Relaxed structures: amorphous Hf36Zr28Y20Sc16 oxide

A learned potential made each cell by melting and quenching, and DFT then relaxed it at 0 K.

A cell of the glass, with its volume free (Hf13O64Sc5Y7Zr10), relaxed in r2SCAN+rVV10:
99
Lattice="10.8689 0 0 0 10.8689 0 0 0 10.8689" pbc="T T T"
Hf 0.143 3.354 0.076
O 10.787 5.533 0.116
Y 8.608 1.097 0.289
O 9.123 9.3 0.641
Y 3.301 3.249 0.704
Y 2.606 10.175 0.657
O 6.951 10.636 0.731
O 5.066 6.93 0.795
O 9.118 3.463 0.865
O 2.459 7.941 1.126
O 4.73 9.687 1.145
Zr 7 8.645 1.172
O 2.506 5.393 1.269
O 7.945 6.638 1.271
Hf 5.446 0.852 1.549
Sc 6.075 5.296 1.562
O 3.301 1.225 1.83
O 6.998 2.222 1.821
O 1.173 3.176 1.757
O 0.867 10.508 1.895
Sc 0.727 5.959 2.076
O 4.553 4.155 2.36
Hf 4.012 8.087 2.434
Zr 10.108 9.532 2.429
O 10.446 7.519 2.542
O 9.277 0.773 2.647
Zr 8.409 3.225 2.812
O 5.975 8.15 2.84
Y 1.386 1.418 3.071
O 7.381 4.921 3.113
O 8.214 8.784 3.086
O 10.003 4.981 3.266
Zr 8.606 6.652 3.417
O 3.142 9.575 3.381
O 5.861 0.303 3.564
O 4.102 6.569 3.848
Hf 3.555 4.556 4.038
O 10.392 2.512 4.223
O 1.564 5.623 4.154
Sc 6.637 9.433 4.281
O 7.698 2.328 4.517
O 10.15 10.032 4.541
O 2.051 3.227 4.613
Zr 9.2 0.937 4.78
O 4.601 2.985 4.888
Hf 0.135 4.263 4.976
O 6.954 6.882 5.022
O 1.386 8.324 5.032
O 1.915 0.585 5.057
Hf 5.936 1.523 5.239
O 9.585 7.077 5.212
O 4.959 8.914 5.245
Hf 2.973 9.753 5.307
O 7.512 10.754 5.645
Hf 5.085 7.021 5.711
O 4.29 0.48 6.014
O 3.712 5.454 6.045
Zr 1.942 6.616 5.989
Hf 10.451 8.733 6.041
Hf 2.992 2.051 6.078
O 9.347 4.483 6.152
O 9.509 1.348 6.863
O 1.048 4.931 6.863
Y 8.113 6.447 6.901
O 3.192 8.114 6.854
O 6.795 2.017 7.034
O 0.913 9.88 7.185
O 0.477 7.325 7.316
O 1.57 2.339 7.406
O 8.842 8.757 7.38
O 5.981 7.173 7.53
O 4.107 2.974 7.613
Zr 8.631 3.253 7.617
Zr 7.742 0.278 7.765
O 7.273 4.607 7.952
Sc 2.693 4.142 8.247
O 6.025 10.267 8.231
Y 0.435 0.833 8.463
Hf 1.867 8.622 8.531
Hf 0.146 5.901 8.886
O 2.164 6.272 8.923
Hf 5.542 8.533 8.867
O 9.963 4.055 9.033
O 9.069 6.56 9.008
Y 5.778 3.206 9.112
O 7.856 1.963 9.21
O 9.196 10.61 9.15
O 1.912 10.387 9.496
O 3.69 8.338 9.573
Zr 9.229 8.636 9.557
O 0.287 8.02 9.697
O 1.803 3.47 9.872
O 4.123 4.687 9.866
O 7.133 8.248 9.986
O 10.698 1.476 10.486
Sc 8.525 5.255 10.633
Zr 3.337 6.439 10.663
O 4.962 1.961 10.77
O 6.743 4.543 10.776

A cell of the glass, with its volume free (Hf13O67Sc6Y8Zr10), relaxed in r2SCAN+rVV10:
104
Lattice="10.9869 0 0 0 10.9869 0 0 0 10.9869" pbc="T T T"
O 5.94 1.009 0.032
O 10.92 6.115 0.095
O 8.113 6.159 0.24
O 0.998 1.056 0.388
O 1.009 3.859 0.372
Y 2.209 10.062 0.546
Sc 10.519 8.078 0.614
O 9.046 1.438 1.027
O 3.853 2.936 1.026
O 5.674 6.653 1.227
O 4.421 10.168 1.175
Sc 10.169 4.691 1.253
Hf 4.973 4.602 1.399
O 3.005 5.459 1.67
O 9.889 9.95 1.651
O 6.42 3.068 1.791
Hf 5.054 1.297 1.852
O 1.073 8.601 1.863
Y 1.797 2.689 2.014
Zr 7.503 6.507 2.153
O 9.611 7.159 2.303
O 3.029 0.871 2.504
O 8.545 4.744 2.752
O 6.246 10.974 2.849
Zr 9.424 0.66 2.893
O 0.505 4.622 2.858
Y 5.066 9.078 3.033
O 0.338 1.245 3.233
O 5.958 5.259 3.165
O 7.012 8.04 3.353
Hf 10.556 8.654 3.459
Hf 2.246 5.599 3.565
O 8.154 1.909 3.819
O 2.948 3.65 3.835
Hf 6.998 3.637 3.824
O 3.827 7.126 3.802
O 5.404 2.239 3.874
Hf 2.001 0.243 4.113
O 0.872 7.017 4.095
O 8.966 10.009 4.128
Y 9.991 5.579 4.302
O 3.506 9.913 4.396
O 0.801 9.737 4.628
Sc 6.64 0.691 4.682
O 9.54 7.583 4.971
Hf 7.816 8.55 5.208
O 6.138 9.762 5.274
Zr 3.948 2.804 5.418
O 8.325 4.23 5.436
Zr 4.844 6.311 5.417
Y 2.297 8.241 5.415
O 5.638 4.249 5.51
O 2.768 5.741 5.572
O 2.34 1.39 5.672
O 0.157 4.437 5.728
O 6.872 6.775 5.823
O 5.131 1.135 6.136
O 4.307 8.028 6.34
O 7.919 1.015 6.351
O 10.589 1.26 6.472
Zr 9.841 3.16 6.659
Zr 4.773 10.091 6.821
O 3.157 3.704 7.002
Zr 7.017 5.037 7.083
O 8.301 9.332 7.078
O 2.768 10.016 7.102
Hf 1.472 5.051 7.206
O 1.849 7.249 7.386
Zr 1.434 0.558 7.466
O 5.014 5.804 7.64
O 0.078 9.806 7.59
Hf 9.288 0.141 7.663
Sc 6.567 1.582 7.711
O 0.306 3.435 7.988
O 8.74 4.334 7.959
O 6.179 3.437 8.073
O 10.826 6.12 8.162
O 5.694 8.813 8.344
O 5.396 0.229 8.498
Y 3.71 7.616 8.588
Hf 0.407 8.111 8.634
O 7.529 6.448 8.669
O 2.439 1.603 8.796
O 8.245 1.593 8.827
Y 4.28 4.075 8.91
Zr 7.77 8.57 8.895
O 10.82 0.984 9.004
O 2.134 4.653 9.171
Hf 9.333 5.623 9.468
O 8.743 10.224 9.541
O 9.589 7.758 9.604
Sc 1 2.605 9.714
O 3.521 9.505 9.84
O 1.811 7.496 9.988
O 4.055 6.027 10.198
Sc 6.176 6.43 10.348
O 0.355 9.515 10.341
Hf 5.345 10.143 10.254
O 9.364 3.906 10.588
O 5.963 4.382 10.593
O 6.648 8.608 10.626
Zr 10.155 0.183 10.78
Y 7.521 2.639 10.754
Hf 2.007 5.701 10.864

A cell of the glass, with its volume free (Hf13O64Sc6Y6Zr10), relaxed in r2SCAN+rVV10:
99
Lattice="10.7918 0 0 0 10.7918 0 0 0 10.7918" pbc="T T T"
O 7.997 7.317 0.042
O 1.785 1.462 0.135
Hf 0.531 6.196 0.354
O 4.241 2.843 0.483
O 2.289 7.219 0.623
O 5.031 7.581 0.586
O 1.915 4.7 0.754
Zr 3.767 5.91 0.908
Zr 9.107 3.81 1.012
Hf 10.753 1.066 1.144
Hf 8.86 8.972 1.111
O 10.687 8.047 1.155
Hf 3.521 1.026 1.412
Hf 5.942 3.228 1.435
O 3.73 9.698 1.367
O 5.591 5.242 1.481
Zr 1.708 9.002 1.458
Zr 6.73 6.878 1.578
O 10.373 5.32 1.887
O 5.48 1.265 2.011
O 9.274 10.702 2.036
O 10.616 2.822 2.064
O 6.984 9.1 2.06
O 1.273 0.008 2.358
O 7.774 2.51 2.362
O 7.945 4.996 2.541
O 2.866 2.41 2.794
O 8.551 7.502 2.771
Y 7.242 0.389 2.867
Y 1.56 4.09 2.939
O 3.32 5.555 2.949
O 2.492 8.247 3.171
O 5.478 3.638 3.42
Sc 4.379 9.162 3.393
O 3.691 0.197 3.538
O 5.693 7.18 3.546
Zr 9.554 5.888 3.688
O 0.78 5.948 4.142
Sc 4.333 2.044 4.274
Zr 7.464 3.345 4.258
Hf 4.735 5.376 4.35
Hf 7.349 8.269 4.351
O 6.171 9.89 4.38
Y 1.842 0.071 4.724
O 9.283 4.186 4.763
O 6.279 1.678 4.868
Zr 1.915 7.401 4.987
O 0.584 8.989 5.003
O 3.422 3.908 5.145
O 8.627 9.713 5.134
O 8.608 1.745 5.27
O 6.575 4.924 5.313
O 8.905 7.075 5.284
O 0.805 2.053 5.424
O 3.398 8.99 5.408
O 3.343 1.385 5.936
O 3.886 6.437 5.928
Zr 7.349 0.251 6.159
O 6.51 7.803 6.21
Hf 9.913 2.765 6.389
Hf 9.953 8.691 6.503
Hf 2.242 3.064 6.564
O 0.445 4.239 6.716
Sc 7.591 6.062 6.658
O 0.768 7.14 6.778
O 5.604 10.441 6.841
Hf 4.711 8.613 6.949
O 8.732 4.349 7.477
O 0.521 9.673 7.689
O 8.531 9.844 7.674
Hf 4.225 5.44 7.936
O 9.036 7.147 7.852
Y 4.473 1.058 7.997
O 7.342 1.511 8.017
O 10.266 1.533 7.97
O 4.806 3.322 7.976
O 2.405 4.575 8.01
Zr 10.48 5.589 8.058
O 6.273 5.704 8.105
O 3.338 9.851 8.103
O 2.324 1.871 8.274
O 3.646 7.39 8.35
Sc 1.786 8.228 8.358
Y 6.908 3.643 8.644
O 5.755 8.762 8.857
Sc 1.334 0.256 9.045
Sc 7.639 8.346 9.018
Zr 8.907 0.63 9.188
O 0.631 6.907 9.296
Y 2.652 3.37 9.91
O 4.079 5.157 9.9
O 10.168 4.791 10.05
Hf 4.209 9.211 10.126
O 4.443 0.389 10.174
O 2.087 9.37 10.157
O 8.019 9.881 10.283
O 10.54 10.603 10.291
O 9.255 2.015 10.718
O 7.252 3.746 10.763

A cell of the glass, with its volume free (Hf13O67Sc6Y8Zr10), relaxed in r2SCAN+rVV10:
104
Lattice="10.8968 0 0 0 10.8968 0 0 0 10.8968" pbc="T T T"
Y 2.567 9.57 0.156
O 10.202 2.975 0.66
O 4.18 4.776 0.666
O 8.981 8.241 0.692
O 2.155 3.067 0.876
O 0.404 5.727 0.857
Y 8.37 1.432 1.094
O 6.525 5.993 1.07
O 3.207 7.335 1.198
O 4.954 2.334 1.314
O 6.225 8.686 1.258
O 1.295 0.5 1.522
Hf 10.737 7.607 1.68
O 7.88 3.634 1.801
Y 2.353 5.077 1.824
Sc 9.921 4.394 2.028
O 1.319 8.952 1.962
O 3.786 10.085 1.958
Hf 7.561 7.348 2.153
Y 3.183 1.541 2.357
Y 5.681 4.248 2.381
O 9.288 6.283 2.392
O 7.084 0.421 2.73
O 9.641 0.687 2.662
Sc 5.636 9.984 2.841
Hf 2.957 8.152 3.077
Zr 0.438 10.524 3.122
O 3.308 3.789 3.35
O 1.392 6.644 3.304
O 10.015 8.796 3.302
O 0.163 4.026 3.61
O 6.961 5.983 3.73
O 4.247 6.347 3.768
O 7.178 8.537 3.811
O 1.755 1.164 4.004
O 4.38 0.845 4.21
O 4.527 8.875 4.188
Hf 8.402 0.345 4.283
O 1.837 9.459 4.267
O 5.655 3.555 4.496
O 7.803 2.159 4.818
Zr 5.786 7.367 4.919
O 10.368 0.737 4.992
Sc 0.581 2.522 4.973
Hf 3.877 4.701 5.047
Zr 0.738 5.735 5.015
Sc 9.405 7.91 5.047
Y 7.814 4.445 5.219
O 9.624 5.791 5.176
Hf 2.87 10.813 5.304
Zr 5.796 1.723 5.46
O 6.685 10.784 5.491
O 1.653 3.992 5.817
O 0.34 7.642 5.92
O 9.079 9.813 5.854
O 2.671 6.123 6.025
O 5.705 5.629 6.081
O 7.905 7.568 6.455
O 2.854 9.039 6.51
O 1.543 0.913 6.596
O 10.007 2.754 6.556
O 5.602 8.488 6.721
O 4.063 3.759 6.847
O 4.139 0.457 6.87
Hf 7.398 9.595 7.023
Zr 10.233 0.602 7.051
O 6.389 2.667 7.174
O 8.029 4.752 7.428
Hf 1.232 8.418 7.552
O 8.337 0.514 7.818
Zr 2.473 4.94 7.782
Hf 5.725 4.59 7.863
Hf 4.309 9.489 7.896
Hf 8.329 6.657 8.223
O 10.808 9.891 8.154
Zr 2.714 1.259 8.343
Zr 9.798 3.492 8.392
O 0.496 4.736 8.36
O 6.074 10.423 8.393
O 10.167 7.501 8.5
O 1.926 6.891 8.636
O 0.152 1.818 8.817
O 4.154 5.479 8.818
O 2.459 9.963 8.772
Zr 6.696 1.521 8.92
O 2.56 3.199 8.981
O 7.944 8.718 9.008
O 4.621 1.499 9.159
O 6.628 6.161 9.18
O 8.333 2.661 9.629
O 9.283 5.35 9.646
O 5.885 3.53 9.69
Sc 0.274 6.257 9.731
O 4.582 8.76 9.823
Hf 9.799 9.264 9.897
Sc 6.463 9.489 10.31
O 2.608 0.997 10.407
Hf 3.972 2.944 10.556
Y 7.581 4.532 10.645
Y 4.796 6.664 10.644
O 0.513 8.267 10.616
O 6.978 0.42 10.663
O 10.022 0.133 10.764
Zr 0.658 1.688 10.895

A cell of the glass, with its volume free (Hf13O64Sc5Y7Zr10), relaxed in r2SCAN+rVV10:
99
Lattice="10.8935 0 0 0 10.8935 0 0 0 10.8935" pbc="T T T"
O 0.126 6.201 0.074
O 6.657 8.945 0.057
O 9.607 8.87 0.06
O 2.478 5.038 0.188
O 2.034 1.724 0.425
O 8.429 5.662 0.351
Y 3.748 2.993 0.627
Hf 8.082 7.643 0.63
Zr 4.795 8.137 0.631
Hf 1.891 10.581 0.65
O 10.77 3.537 0.703
Y 6.115 0.217 0.818
O 10.833 0.403 1.059
Hf 1.774 6.896 1.053
O 3.745 9.894 1.131
Hf 6.83 4.75 1.235
O 1.061 8.801 1.443
Sc 10.026 5.225 1.798
O 6.392 6.721 1.844
O 8.463 10.218 1.944
Hf 0.802 2.205 2.018
O 3.674 7.045 1.992
O 4.715 1.481 2.111
O 5.057 4.22 2.072
O 9.377 7.29 2.206
O 8.205 4.036 2.453
O 5.785 9.676 2.515
O 0.897 6.041 2.646
Zr 10.148 9.09 2.563
O 2.081 0.425 2.678
O 2.319 3.349 2.73
O 7.153 1.553 2.925
Zr 4.044 10.66 3.17
O 10.62 3.835 3.345
Hf 4.873 6.078 3.395
O 10.676 1.364 3.613
Zr 5.486 2.615 3.653
Zr 8.961 2.519 3.767
Hf 7.351 10.375 3.754
Hf 1.526 4.689 4.001
O 8.455 8.832 4.199
O 0.3 9.169 4.292
O 5.881 4.562 4.363
O 3.184 5.771 4.435
O 3.995 1.512 4.6
O 3.113 9.718 4.619
O 5.599 7.354 4.7
Y 1.416 0.304 4.857
O 8.534 0.7 4.939
O 5.655 10.371 4.952
O 6.385 2.184 5.484
O 8.836 3.416 5.531
O 0.58 6.139 5.671
Y 7.647 7.506 5.755
Sc 4.466 8.669 5.803
O 1.724 3.797 5.897
Hf 0.465 8.197 6.066
Zr 4.803 0.762 6.42
O 2.485 8 6.438
Y 6.084 4.215 6.486
Sc 2.618 5.983 6.506
Zr 8.171 1.595 6.687
O 0.778 10.181 6.718
Y 10.631 3.967 6.794
O 4.071 4.693 6.834
O 2.483 1.322 6.923
O 9.502 8.122 6.933
O 6.401 8.7 6.935
O 10.176 1.761 7.154
O 3.996 10.009 7.271
O 7.006 6.029 7.358
O 4.867 2.398 7.595
O 6.706 0.655 7.7
Hf 2.96 3.22 7.699
O 7.564 3.234 7.937
O 4.214 7.156 7.927
Zr 0.797 0.728 8.133
O 2.005 5.183 8.331
O 0.861 8.008 8.393
Hf 2.882 8.769 8.507
O 1.16 2.757 8.731
O 10.07 4.84 8.669
Zr 6.084 7.919 8.714
Hf 9.944 8.512 8.9
O 10.001 10.521 8.987
Y 8 5.124 9.106
Hf 6.248 2.101 9.21
O 8.155 7.465 9.36
O 4.004 3.744 9.45
Sc 3.739 5.718 9.48
O 1.922 10.384 9.499
O 4.687 9.091 9.584
Zr 0.74 4.5 9.971
O 5.559 6.453 10.226
O 2.93 7.581 10.349
O 7.628 1.057 10.374
O 4.878 1.352 10.378
O 6.678 3.741 10.439
Sc 9.242 10.89 10.888

A cell of the glass, with its volume free (Hf12O65Sc7Y7Zr10), relaxed in r2SCAN+rVV10:
101
Lattice="10.767 0 0 0 10.767 0 0 0 10.767" pbc="T T T"
O 1.119 3.748 0.247
O 4.832 4.247 0.348
Y 4.425 10.597 0.331
Zr 1.079 1.62 0.506
O 8.131 4.248 0.461
O 3.127 2.098 0.727
O 4.473 8.313 0.725
Zr 7.629 2.12 0.768
O 10.531 5.821 0.825
O 1.055 8.685 0.899
Hf 6.683 7.975 0.967
O 8.417 9.244 0.971
Hf 4.145 6.173 1.055
Sc 9.917 7.763 1.104
O 5.664 1.473 1.162
O 8.179 6.793 1.67
O 0.245 0.494 1.957
Zr 4.551 2.932 1.968
Zr 0.761 4.59 2.133
O 6.163 9.515 2.262
O 3.14 10.186 2.268
O 3.232 4.707 2.448
Sc 8.045 4.946 2.448
O 5.641 6.853 2.525
O 2.912 7.166 2.538
O 8.24 1.271 2.634
O 6.609 3.426 2.565
O 9.737 3.842 2.636
Hf 1.183 9.658 2.736
O 1.377 2.707 2.802
Zr 4.261 8.646 2.84
O 10.139 8.673 2.968
Sc 8.004 10.03 3.022
Y 10.129 1.906 3.825
O 0.697 5.785 3.809
O 4.476 1.961 3.888
Hf 2.722 5.866 4.232
O 1.414 0.407 4.29
O 7.972 5.853 4.302
Hf 6.797 2.377 4.439
Hf 2.374 2.226 4.573
Sc 6.349 7.151 4.577
Y 9.845 7.195 4.617
O 1.674 8.633 4.596
O 7.91 8.595 4.595
O 4.877 8.997 4.705
O 7.043 0.31 4.762
O 4.394 6.573 4.967
O 9.713 0.088 5.178
O 8.467 3.114 5.154
O 2.841 4.103 5.152
O 6.066 4.152 5.184
Y 4.895 0.218 5.62
O 0.627 2.607 5.55
Zr 0.767 10.053 5.912
Hf 7.705 4.849 6.191
Y 3.334 8.136 6.196
Hf 8.21 9.885 6.209
O 1.974 6.375 6.287
O 10.117 8.585 6.345
O 3.295 1.81 6.362
O 9.622 5.758 6.398
O 6.852 6.774 6.514
O 6.024 1.895 6.56
O 2.929 10.183 6.617
Y 0.719 4.452 6.682
Y 4.513 3.711 6.76
O 6.156 9.628 6.96
O 0.77 0.162 7.755
O 6.373 4.585 7.797
O 8.592 0.448 7.889
O 8.233 8.575 7.937
O 2.723 4.464 8.015
Sc 9.713 7.091 8.008
O 4.263 7.253 8.009
O 9.946 3.482 8.1
Zr 6.171 7.978 8.067
Zr 2.894 0.87 8.203
O 1.685 8.289 8.287
Hf 2.4 6.397 8.508
Sc 6.154 1.395 8.558
Hf 10.211 1.564 8.552
O 4.254 2.485 8.734
O 0.417 5.779 8.718
O 4.64 0.02 8.895
O 1.478 2.157 9.124
O 8.487 5.756 9.111
O 6.81 2.823 9.723
Zr 8.472 9.789 9.672
Hf 6.746 4.803 9.752
O 9.976 8.217 9.793
Hf 0.957 9.345 9.798
Sc 3.027 3.638 9.92
O 6.621 8.834 9.866
O 10.357 0.069 10.041
Zr 9.993 4.504 10.019
O 2.317 -0.001 10.23
O 7.37 0.56 10.262
O 2.832 5.843 10.365
O 9.785 2.393 10.489
O 5.885 6.443 10.526
